Relaxed surfaces of Sr3Ca3Sc2Ir2O12 (R32)

Miller indices refer to the conventional cell with roughly a = 9.4 Å, c = 11.0 Å. A slab's termination, or an adsorbate's site, needn't be the most stable one. Unless it was free, the lattice is the bulk crystal's, which may come from another functional.

A (11-20) slab (9 Ca, 6 Ir, 36 O, 6 Sc and 9 Sr atoms), relaxed in r2SCAN with the first 22 atoms held:
66
Lattice="6.5928 0 0 -0.425 9.1622 0 0 0 28.349" pbc="T T F"
Ca 5.564 2.912 12.436
Ca 0.604 6.251 12.436
O 0.956 1.112 12.606
O 5.212 8.05 12.606
Ca 3.296 0 12.878
O 1.21 4.13 13.213
O 4.957 5.032 13.213
O 3.513 2.58 13.509
O 2.655 6.582 13.509
Sc 0 0 14.162
Ir 1.551 2.304 14.162
Sc 3.084 4.581 14.162
Ir 4.617 6.858 14.162
O 6.217 2.009 14.791
O -0.049 7.154 14.791
O 1.86 0.504 15.089
O 4.308 8.659 15.089
Sr -0.213 4.581 15.398
O 2.149 3.498 15.765
O 4.019 5.664 15.765
Sr 4.078 1.693 15.913
Sr 2.09 7.469 15.913
O 5.391 3.54 7.895
O 0.776 5.622 7.895
Ca 0.602 1.688 8.013
Ca 5.565 7.475 8.013
Ca 3.084 4.581 8.39
O 5.21 0.438 8.496
O 0.958 8.724 8.496
O 2.771 2.116 8.746
O 3.397 7.046 8.746
Sc 3.296 0 9.286
Ir 4.761 2.3 9.396
Sc -0.213 4.581 9.374
Ir 1.407 6.862 9.396
O 0.097 2.558 10.095
O 6.071 6.605 10.095
O 4.469 4.094 10.338
O 1.699 5.069 10.338
Sr 0 0 10.723
O 4.183 1.066 10.987
O 1.985 8.096 10.987
Sr 2.293 2.862 11.192
Sr 3.875 6.3 11.192
Ca 0.81 1.695 17.163
Ca 5.358 7.467 17.163
O 5.486 3.468 17.353
O 0.681 5.694 17.353
Ca 3.084 4.581 17.586
O 5.211 0.442 17.957
O 0.957 8.72 17.957
O 2.919 2.03 18.24
O 3.248 7.132 18.24
Sc 3.296 0 18.915
Ir 4.893 2.262 18.904
Ir 1.275 6.9 18.904
Sc -0.213 4.581 18.962
O 0.272 2.483 19.489
O 5.896 6.68 19.489
O 4.478 4.123 19.766
O 1.69 5.039 19.766
Sr 0 0 20.062
O 4.26 1.017 20.438
O 1.907 8.145 20.438
Sr 2.464 2.849 20.475
Sr 3.703 6.313 20.475

A (10-10) slab (12 Ca, 8 Ir, 48 O, 8 Sc and 12 Sr atoms), relaxed in r2SCAN:
88
Lattice="9.4727 0 0 0 11.0448 0 0 0 26.5496" pbc="T T F"
O 4.165 3.983 7.869
O 5.455 9.516 7.954
O 3.669 6.807 8.143
O 5.932 1.32 8.252
Sr 2.049 3.613 8.78
Sc 4.766 5.441 9.058
Ca 7.308 9.097 9.061
Sc 4.763 10.988 9.109
Sr 1.374 0.047 9.242
O 3.185 1.449 9.222
O 6.319 6.934 9.195
Ir 4.831 2.7 9.312
Ir 4.67 8.196 9.307
O 6.475 3.963 9.493
Ca 7.964 5.56 9.474
Sr 1.867 7.35 9.488
O 3.081 9.504 9.471
Ca 7.492 1.837 9.699
O 0.394 2.287 10.16
O 0.732 5.172 10.278
O 8.861 7.853 10.278
O 8.516 10.681 10.398
O 3.729 4.049 10.54
O 5.614 9.548 10.597
O 5.383 1.406 10.828
O 4.036 6.908 10.838
O 1.585 10.691 11.623
Ir 9.457 0.969 11.738
Ca 3.197 1.82 11.663
Sc 0.014 3.705 11.73
Ir 0.022 6.509 11.746
Sr 6.382 7.357 11.744
O 7.92 5.189 11.761
Ca 3.451 9.187 11.841
Sc 9.469 9.259 11.78
Sr 5.965 3.689 11.994
O 1.563 7.87 11.963
O 7.941 2.295 12.091
Ca 3.099 5.484 12.231
Sr 6.458 11.001 12.319
O 1.034 2.271 12.915
O 0.745 5.174 13.121
O 8.599 7.803 13.097
O 8.851 10.707 13.243
O 4.114 0.338 13.306
O 5.481 5.871 13.428
O 3.862 3.242 13.453
O 5.77 8.774 13.634
Sr 1.722 0.043 14.231
Ca 7.836 5.561 14.318
O 3.205 8.749 14.458
O 6.299 3.174 14.586
Sr 1.229 7.356 14.555
Ca 8.187 1.858 14.708
Sc 4.733 1.786 14.769
Sr 1.645 3.687 14.806
Ir 4.758 4.535 14.803
O 3.184 5.856 14.789
Sc 4.751 7.34 14.819
Ir 4.72 10.076 14.811
O 6.321 0.354 14.926
Ca 7.933 9.225 14.886
O 8.772 4.137 15.712
O 0.647 9.639 15.721
O 0.877 1.496 15.953
O 8.466 6.996 16.01
O 3.78 0.364 16.151
O 4.124 3.192 16.271
O 5.468 5.872 16.272
O 5.13 8.758 16.389
Ca 2.756 9.208 16.851
O 7.817 1.541 17.079
Sr 6.604 3.695 17.061
Ca 3.228 5.484 17.075
O 1.739 7.082 17.057
Ir 9.406 2.849 17.243
Ir 0.095 8.345 17.237
O 7.921 9.596 17.328
Sr 6.111 10.998 17.307
Sc 0.026 0.057 17.441
O 1.582 4.111 17.354
Ca 2.571 1.948 17.488
Sc 0.029 5.604 17.492
Sr 6.785 7.432 17.77
O 1.196 9.725 18.297
O 8.406 4.238 18.407
O 0.718 1.529 18.595
O 8.901 7.062 18.68

A (21-31) slab (12 Ca, 8 Ir, 48 O, 8 Sc and 12 Sr atoms), relaxed in r2SCAN with the first 37 atoms held:
88
Lattice="6.5928 0 0 -0.6376 14.5366 0 0 0 28.8247" pbc="T T F"
O 3.088 8.228 12.017
O 4.019 1.746 12.169
O 0.785 9.79 12.242
Ca 0.179 12.048 12.199
O 4.308 4.798 12.506
Ir 1.126 7.754 12.545
O 4.532 10.642 12.536
O 1.435 5.75 12.834
Sr 2.09 3.405 12.897
O 4.787 13.694 12.946
O 5.792 7.27 13.043
Sc 2.659 9.907 13.286
O 2.23 12.011 13.321
Ca 3.084 0.12 13.565
O 0.743 1.26 13.671
Sr 3.653 6.606 14
Ir 4.192 12.06 14.028
Ca 5.351 3.017 14.096
O 1.724 8.361 14.449
Sr 5.955 9.504 14.455
O -0.474 12.134 14.719
Sc 5.743 14.238 14.779
O 3.3 2.354 15.002
O 0.998 3.916 15.228
Ca 0.391 6.173 15.184
O 3.593 10.409 15.154
Ir 1.339 1.88 15.53
O 4.745 4.768 15.521
O 3.883 13.46 15.491
O 1.01 14.412 15.819
O 4.999 7.819 15.931
Sr 1.665 12.067 15.882
O 6.005 1.396 16.028
Sc 2.871 4.033 16.272
O 2.443 6.137 16.306
Ca 2.659 8.782 16.55
O 0.318 9.922 16.656
O -0.224 13.03 7.744
Ca 5.547 0.095 8.413
Sc 5.892 11.552 8.942
O 2.816 14.133 9.082
O 1.102 1.105 9.333
Ca 0.363 3.241 9.491
O 4.486 10.211 9.543
Ir 0.84 13.61 9.53
O 4.943 1.991 9.559
O 1.103 11.514 9.892
O 5.134 5.136 10.01
Sr 2.081 9.325 9.991
Sc 3.045 1.286 10.207
O 5.526 13.118 10.189
O 2.541 3.481 10.35
O 0.693 7.17 10.607
Ca 2.91 5.762 10.823
Ir 4.549 3.43 11.018
Sr 3.364 12.476 10.995
Ca 5.266 8.932 11.302
O 1.527 14.208 11.402
Sr 6.348 0.811 11.558
O -0.11 3.479 11.72
Sc 6.167 5.626 11.72
Sr 3.884 0.686 16.924
Ir 4.422 6.184 17.03
Ca 4.992 11.668 17.218
O 1.903 2.52 17.451
Sr 6.106 3.6 17.463
O -0.202 6.214 17.633
Sc 5.974 8.388 17.845
O 2.862 10.981 17.954
O 3.725 4.501 18.144
Ca 0.691 0.325 18.329
O 0.507 12.545 18.281
O 4.227 13.495 18.291
O 4.057 7.658 18.433
Ir 0.909 10.532 18.529
Sr 1.972 6.29 18.71
O 1.299 8.503 18.718
O 5.308 1.871 18.853
O 5.543 10.124 19.029
O 2.84 0.271 19.192
Sc 2.509 12.722 19.325
Ca 3.268 2.484 19.363
Ir 4.912 0.107 19.899
Sr 3.374 9.571 19.873
O 1.6 11.129 20.375
O 0.087 0.14 20.594
Sr -0.511 12.273 20.707
O 3.813 12.836 20.829

A (10-11) slab (6 Ca, 4 Ir, 24 O, 4 Sc and 6 Sr atoms), relaxed in r2SCAN with the first 17 atoms held:
44
Lattice="6.5928 0 0 -0.2125 6.5894 0 0 0 27.9607" pbc="T T F"
O 4.999 6.495 11.512
Ir 4.404 4.548 11.737
O 3.806 2.567 11.992
O 6.331 4.302 12.386
Ca 2.871 0.484 12.5
O 0.531 1.453 13.111
Sr 1.877 3.715 13.393
Sc 5.955 6.15 13.393
O 4.095 5.134 13.675
Ca 5.139 2.826 14.286
O 1.222 5.834 14.399
O 3.088 1.825 14.793
Ir 1.126 1.163 15.049
O 5.792 0.505 15.274
O 0.785 3.115 15.702
Sr 3.44 6.069 15.827
O 4.532 3.742 16.35
O 1.655 6.049 7.945
Ca 5.521 2.656 8.023
O 3.452 1.919 8.403
Ir 1.482 1.199 8.558
O 6.146 0.636 8.795
O 0.931 3.197 9.185
Sr 3.777 6.244 9.16
O 4.774 3.995 9.747
Ca 0.42 5.308 9.907
Sc 2.837 3.007 10.04
O 1.891 1.184 10.51
Sr 6.15 2.062 11.009
O 2.457 4.888 11.086
Sc 2.646 2.732 16.632
Ca 0.18 5.183 16.603
O 1.71 0.841 17.008
Sr 5.979 1.896 17.64
O 2.243 4.598 17.705
O 4.779 6.299 18.037
Ir 4.177 4.351 18.337
O 3.496 2.385 18.582
Ca 2.649 0.226 18.937
O 6.217 4.209 18.979
O 0.581 0.786 19.82
Sc 5.608 5.935 19.846
Sr 1.782 3.448 19.951
O 3.657 5.188 20.189
